Relaxed structures from a DFT study of Mn on Ir's site at the coherent twin boundary on (111) in Ir (Fm-3m)

They can include metastable forms and reference structures, such as a clean host or a free molecule. Learned potentials proposed many of the starting structures, and made any amorphous part.

A guest at one site (Ir191Mn, net moment 2.8 μB), relaxed in r2SCAN:
192
Lattice="8.1569 -4.7094 0 0 9.4187 0 0 0 35.5277" pbc="T T T"
Ir 4.078 -2.355 -0.003
Ir 6.804 -2.366 -0.003
Mn 0 0 -0.003
Ir 2.706 0 -0.003
Ir 5.438 0 -0.003
Ir 1.353 2.343 -0.003
Ir 4.078 2.355 -0.003
Ir 6.804 2.366 -0.003
Ir 0 4.709 -0.003
Ir 2.719 4.709 -0.003
Ir 5.451 4.709 -0.003
Ir 1.353 7.075 -0.003
Ir 5.444 -3.143 2.209
Ir 1.357 -0.783 2.213
Ir 4.078 -0.788 2.214
Ir 6.8 -0.784 2.214
Ir 0 1.566 2.213
Ir 2.713 1.566 2.209
Ir 5.436 1.572 2.214
Ir 1.357 3.925 2.214
Ir 4.079 3.922 2.214
Ir 6.8 3.926 2.213
Ir 0 6.286 2.209
Ir 2.721 6.281 2.214
Ir 6.799 -3.925 4.437
Ir 2.722 -1.571 4.445
Ir 5.442 -1.571 4.437
Ir 1.358 0.784 4.437
Ir 4.076 0.782 4.437
Ir 6.796 0.789 4.437
Ir 0 3.143 4.445
Ir 2.715 3.139 4.437
Ir 5.435 3.138 4.445
Ir 1.361 5.498 4.437
Ir 4.081 5.491 4.437
Ir 0 7.851 4.437
Ir 4.076 -2.354 6.642
Ir 6.797 -2.355 6.65
Ir 0 0 6.644
Ir 2.719 0.001 6.65
Ir 5.438 0 6.648
Ir 1.36 2.354 6.65
Ir 4.08 2.356 6.642
Ir 6.798 2.354 6.65
Ir 0 4.707 6.642
Ir 2.719 4.709 6.648
Ir 5.438 4.71 6.65
Ir 1.359 7.064 6.65
Ir 5.438 -3.14 8.876
Ir 1.359 -0.785 8.877
Ir 4.078 -0.785 8.877
Ir 6.798 -0.785 8.877
Ir 0 1.569 8.877
Ir 2.719 1.57 8.876
Ir 5.438 1.57 8.877
Ir 1.359 3.924 8.877
Ir 4.079 3.924 8.877
Ir 6.798 3.925 8.877
Ir 0 6.28 8.876
Ir 2.719 6.28 8.877
Ir 4.078 -2.355 11.106
Ir 6.798 -2.354 11.107
Ir 0 0 11.108
Ir 2.719 -0.001 11.107
Ir 5.438 0 11.106
Ir 1.359 2.355 11.107
Ir 4.078 2.355 11.106
Ir 6.797 2.355 11.107
Ir 0 4.709 11.106
Ir 2.719 4.709 11.106
Ir 5.438 4.709 11.107
Ir 1.36 7.064 11.107
Ir 6.797 -3.924 13.316
Ir 2.719 -1.57 13.316
Ir 5.438 -1.57 13.316
Ir 1.36 0.785 13.316
Ir 4.079 0.785 13.316
Ir 6.797 0.785 13.316
Ir 0 3.14 13.316
Ir 2.719 3.14 13.316
Ir 5.438 3.139 13.316
Ir 1.359 5.494 13.316
Ir 4.078 5.494 13.316
Ir 0 7.849 13.316
Ir 5.438 -3.14 15.54
Ir 1.359 -0.785 15.54
Ir 4.078 -0.785 15.54
Ir 6.798 -0.785 15.54
Ir 0 1.57 15.54
Ir 2.719 1.57 15.54
Ir 5.438 1.57 15.54
Ir 1.359 3.925 15.54
Ir 4.078 3.924 15.54
Ir 6.797 3.924 15.54
Ir 0 6.279 15.54
Ir 2.719 6.279 15.54
Ir 4.078 -2.355 17.76
Ir 6.797 -2.355 17.76
Ir 0 0 17.76
Ir 2.719 0 17.76
Ir 5.438 0 17.76
Ir 1.36 2.355 17.76
Ir 4.078 2.355 17.76
Ir 6.797 2.355 17.76
Ir 0 4.709 17.76
Ir 2.719 4.709 17.76
Ir 5.438 4.709 17.76
Ir 1.36 7.064 17.76
Ir 6.797 -3.924 19.981
Ir 2.719 -1.57 19.981
Ir 5.438 -1.57 19.981
Ir 1.359 0.785 19.981
Ir 4.078 0.785 19.981
Ir 6.798 0.785 19.981
Ir 0 3.139 19.981
Ir 2.719 3.14 19.981
Ir 5.438 3.14 19.981
Ir 1.359 5.494 19.981
Ir 4.078 5.494 19.981
Ir 0 7.849 19.981
Ir 5.438 -3.139 22.205
Ir 1.36 -0.785 22.205
Ir 4.079 -0.785 22.205
Ir 6.797 -0.785 22.205
Ir 0 1.57 22.205
Ir 2.719 1.57 22.205
Ir 5.438 1.57 22.205
Ir 1.359 3.925 22.205
Ir 4.078 3.924 22.205
Ir 6.797 3.924 22.205
Ir 0 6.279 22.205
Ir 2.719 6.279 22.205
Ir 4.078 -2.355 24.415
Ir 6.797 -2.355 24.413
Ir 0 0 24.413
Ir 2.719 0.001 24.413
Ir 5.438 0 24.415
Ir 1.36 2.355 24.413
Ir 4.078 2.355 24.415
Ir 6.798 2.354 24.413
Ir 0 4.709 24.415
Ir 2.719 4.709 24.415
Ir 5.438 4.71 24.413
Ir 1.359 7.064 24.413
Ir 6.798 -3.925 26.644
Ir 2.719 -1.57 26.645
Ir 5.438 -1.57 26.643
Ir 1.359 0.785 26.644
Ir 4.078 0.785 26.643
Ir 6.798 0.785 26.643
Ir 0 3.139 26.645
Ir 2.719 3.139 26.643
Ir 5.438 3.14 26.645
Ir 1.359 5.495 26.643
Ir 4.079 5.494 26.643
Ir 0 7.849 26.644
Ir 4.08 -2.356 28.878
Ir 6.798 -2.354 28.871
Ir 0 0 28.876
Ir 2.719 -0.001 28.871
Ir 5.438 0 28.873
Ir 1.359 2.355 28.871
Ir 4.076 2.353 28.878
Ir 6.797 2.355 28.871
Ir 0 4.712 28.878
Ir 2.719 4.709 28.873
Ir 5.438 4.709 28.871
Ir 1.36 7.064 28.871
Ir 5.435 -3.138 31.076
Ir 1.358 -0.784 31.083
Ir 4.076 -0.782 31.084
Ir 6.796 -0.789 31.084
Ir 0 1.568 31.083
Ir 2.722 1.571 31.076
Ir 5.442 1.571 31.084
Ir 1.361 3.921 31.084
Ir 4.081 3.927 31.084
Ir 6.799 3.925 31.083
Ir 0 6.276 31.076
Ir 2.715 6.28 31.084
Ir 6.8 -3.926 33.308
Ir 2.713 -1.566 33.311
Ir 5.436 -1.572 33.307
Ir 1.357 0.783 33.308
Ir 4.078 0.788 33.307
Ir 6.8 0.784 33.307
Ir 0 3.133 33.311
Ir 2.721 3.138 33.307
Ir 5.444 3.143 33.311
Ir 1.357 5.493 33.307
Ir 4.079 5.497 33.307
Ir 0 7.852 33.308
